Relaxed crystal structures

Sb2OSe2 (C2/m), relaxed in r2SCAN+D4:
{"group": "C2/m", "cell": {"a": 11.428, "b": 4.111, "c": 10.564, "beta": 103.41}, "sites": [["Sb", "4i", 0.1158, 0, 0.379], ["Sb", "4i", 0.2011, 0, 0.872], ["O", "4i", 0.2593, 0, 0.0674], ["Se", "4i", 0.3462, 0, 0.4136], ["Se", "4i", 0.4113, 0, 0.8107]]}

SbSeCl (P3m1), relaxed in r2SCAN+D4:
{"group": "P3m1", "cell": {"a": 3.985, "c": 6.186}, "sites": [["Sb", "1a", 0, 0, 0], ["Se", "1b", "1/3", "2/3", 0.2489], ["Cl", "1c", "2/3", "1/3", 0.7183]]}

SbAsSeS2 (P21/c), relaxed in r2SCAN+D4:
{"group": "P2_1/n", "cell": {"a": 12.23, "b": 9.806, "c": 4.329, "beta": 88.95}, "sites": [["Sb", "4e", 0.255, 0.1679, 0.8763], ["As", "4e", 0.4706, 0.3173, 0.3496], ["S", "4e", 0.3978, 0.1145, 0.4793], ["S", "4e", 0.3405, 0.3887, 0.0137], ["Se", "4e", 0.112, 0.2936, 0.5289]]}

SbAsOSeS (P21/c), relaxed in r2SCAN+D4:
{"group": "P2_1/n", "cell": {"a": 11.601, "b": 9.436, "c": 4.297, "beta": 88.27}, "sites": [["Sb", "4e", 0.274, 0.1899, 0.8296], ["As", "4e", 0.4807, 0.3222, 0.3611], ["O", "4e", 0.3907, 0.1765, 0.4787], ["S", "4e", 0.3531, 0.4162, 0.0189], ["Se", "4e", 0.1109, 0.319, 0.5299]]}

SbAsSeS2 (P21/c), relaxed in r2SCAN+D4:
{"group": "P2_1/n", "cell": {"a": 12.218, "b": 9.92, "c": 4.322, "beta": 92.11}, "sites": [["As", "4e", 0.2791, 0.2005, 0.8438], ["Sb", "4e", 0.5009, 0.3259, 0.3726], ["S", "4e", 0.4022, 0.1216, 0.5099], ["S", "4e", 0.3561, 0.4012, 0.9833], ["Se", "4e", 0.1343, 0.3081, 0.5237]]}

SbPSeS2 (P21/c), relaxed in r2SCAN+D4:
{"group": "P2_1/n", "cell": {"a": 11.885, "b": 9.816, "c": 4.393, "beta": 88}, "sites": [["Sb", "4e", 0.2438, 0.16, 0.8765], ["P", "4e", 0.4578, 0.3057, 0.3399], ["S", "4e", 0.3929, 0.1134, 0.4786], ["S", "4e", 0.334, 0.3758, 0.0396], ["Se", "4e", 0.1021, 0.2909, 0.5405]]}

SbAsOSeS (P21/c), relaxed in r2SCAN+D4:
{"group": "P2_1/n", "cell": {"a": 11.537, "b": 9.139, "c": 4.47, "beta": 90.79}, "sites": [["Sb", "4e", 0.2301, 0.1264, 0.8294], ["As", "4e", 0.4104, 0.3198, 0.2604], ["O", "4e", 0.3046, 0.3183, -0.0344], ["S", "4e", 0.3783, 0.0935, 0.4451], ["Se", "4e", 0.0816, 0.2602, 0.4817]]}

Sb2As2OSe2S3 (P21), relaxed in r2SCAN+D4:
{"group": "P2_1", "cell": {"a": 11.869, "b": 9.631, "c": 4.304, "beta": 88.6}, "sites": [["Sb", "2a", 0.0438, 0.186, 0.5748], ["Sb", "2a", 0.5245, 0.3416, 0.1275], ["As", "2a", 0.238, 0.3342, 0.1132], ["As", "2a", 0.7451, 0.1895, 0.594], ["O", "2a", 0.1596, 0.1834, 0.2293], ["S", "2a", 0.1085, 0.4136, 0.7688], ["S", "2a", 0.6718, 0.3982, 0.726], ["S", "2a", 0.6105, 0.1163, 0.2605], ["Se", "2a", 0.8855, 0.3051, 0.2572], ["Se", "2a", 0.3758, 0.2099, 0.7871]]}

SbAsOSeS (P21), relaxed in r2SCAN+D4:
{"group": "P2_1", "cell": {"a": 11.674, "b": 9.717, "c": 4.302, "beta": 90.07}, "sites": [["As", "2a", 0.0657, 0.195, 0.4795], ["As", "2a", 0.2223, 0.3412, -0.0209], ["O", "2a", 0.1611, 0.1899, 0.1566], ["O", "2a", 0.1248, 0.3503, 0.6576], ["Se", "2a", 0.3806, 0.2213, 0.7413], ["Se", "2a", 0.9065, 0.314, 0.2381], ["Sb", "2a", 0.5255, 0.3528, 0.117], ["Sb", "2a", 0.7626, 0.1891, 0.6211], ["S", "2a", 0.6759, 0.412, 0.7273], ["S", "2a", 0.6105, 0.1249, 0.2318]]}

Sb2As2OSe2S3 (P-1), relaxed in r2SCAN+D4:
{"group": "P-1", "cell": {"a": 11.93, "b": 9.606, "c": 4.298, "alpha": 89.81, "beta": 88.59, "gamma": 89.88}, "sites": [["Sb", "2i", 0.2797, 0.175, 0.8277], ["Sb", "2i", 0.7567, 0.3122, 0.3826], ["As", "2i", 0.4761, 0.3148, 0.3607], ["As", "2i", 0.9843, 0.1761, 0.8494], ["O", "2i", 0.3936, 0.1677, 0.4785], ["S", "2i", 0.3509, 0.4014, 0.0142], ["S", "2i", 0.8991, 0.3777, 0.9764], ["S", "2i", 0.8532, 0.0928, 0.5149], ["Se", "2i", 0.1218, 0.2979, 0.515], ["Se", "2i", 0.6093, 0.1802, 0.0426]]}

SbAsOSeS (P21/c), relaxed in r2SCAN+D4:
{"group": "P2_1/a", "cell": {"a": 11.158, "b": 4.165, "c": 10.019, "beta": 106.84}, "sites": [["Sb", "4e", 0.1985, -0.0065, 0.8625], ["As", "4e", 0.1298, 0.1255, 0.3935], ["O", "4e", 0.262, -0.0283, 0.0709], ["S", "4e", 0.3318, -0.0036, 0.4196], ["Se", "4e", 0.416, -0.0302, 0.8089]]}

SbAsSeS2 (Pnma), relaxed in r2SCAN+D4:
{"group": "Pnma", "cell": {"a": 12.112, "b": 3.748, "c": 11.1}, "sites": [["As", "4c", 0.5579, 0.25, 0.1778], ["Sb", "4c", 0.6377, 0.75, 0.4741], ["Se", "4c", 0.6305, 0.75, 0.0525], ["S", "4c", 0.7007, 0.25, 0.3101], ["S", "4c", 0.4553, 0.75, 0.3744]]}

SbAsSeS2 (P21), relaxed in r2SCAN+D4:
{"group": "P2_1", "cell": {"a": 12.207, "b": 9.84, "c": 4.329, "beta": 90.52}, "sites": [["Sb", "2a", 0.0126, 0.17, 0.6349], ["Sb", "2a", 0.2425, 0.3232, 0.1348], ["As", "2a", 0.5231, 0.2976, 0.0745], ["As", "2a", 0.7304, 0.1757, 0.5752], ["S", "2a", 0.1531, 0.108, 0.2507], ["S", "2a", 0.0974, 0.3931, 0.7543], ["S", "2a", 0.6482, 0.3687, 0.727], ["S", "2a", 0.6016, 0.0987, 0.2291], ["Se", "2a", 0.8672, 0.2935, 0.2722], ["Se", "2a", 0.3792, 0.1879, 0.7754]]}
